Trigonal Cs4Tl3InI8 from first principles

This crystal was derived from CsTlBr2 (P-3m1; itself a randomly generated crystal) by replacing Br by I, then replacing 25% of the Tl by In in an ordered pattern.

How was it computed?
VASP relaxed the cell in PBE, with PBE PAW potentials (In_d, I, Cs_sv, Tl_d), a 450 eV cutoff, Gaussian smearing of 0.02 eV. That geometry also served for the hybrid HSE06@PBE (GPAW). A copy was also relaxed with the machine-learned potential PET-OMAD-S.

Computing times, on virtual CPUs of a shared server
Method | k-points | One run
PBE (VASP) | 3×3×3 | not given
HSE06@PBE (GPAW) | 2×2×2 | 2.4 min on 8 CPUs
PET-OMAD-S | n/a | under 1 s on 1 CPU
One run is the wall time to compute the 16-atom cell from scratch, at fixed geometry with those k-points, plus any analysis of its bands, orbitals and charges, which differs between methods.

Spin-orbit coupling is left out of the properties listed below, though the crystal holds I and Tl. The formation energy's elemental references include the I2 molecule.

Where are the atoms?
Trigonal, P-3m1 (No. 164), with a = 10.363 Å, c = 9.002 Å
I 6i (0.3322, 0.1661, 0.275), 2d (1/3, 2/3, 0.274)
Cs 1a (0, 0, 0), 3e (0, 1/2, 0)
In 1b (0, 0, 1/2)
Tl 3f (0, 1/2, 1/2)

Tl has 6 I at 3.61 to 3.62 Å; In has 6 I at 3.60 Å.

What does the calculation predict?
Band gap (eV): PBE gives 2.56, HSE06@PBE gives 3.21
Formation energy (eV/atom): PBE gives −1.167, PET-OMAD-S gives −1.136
Volume per atom (Å³): PBE gives 52.32, PET-OMAD-S gives 47.18
Bulk modulus (GPa): PET-OMAD-S gives 12
Harmonic-mean electron mass (m_e): PBE gives 0.405
Shear modulus (GPa): PET-OMAD-S gives 4
Debye temperature from elasticity (K): PET-OMAD-S gives 85

In PBE the gap is indirect; the valence edge is mainly I p and In s; the conduction edge is mainly Tl p, In p and I s.

What is known of its stability?
At 0 K, local-orbital PBE in the program SIESTA finds no imaginary vibration at the zone centre.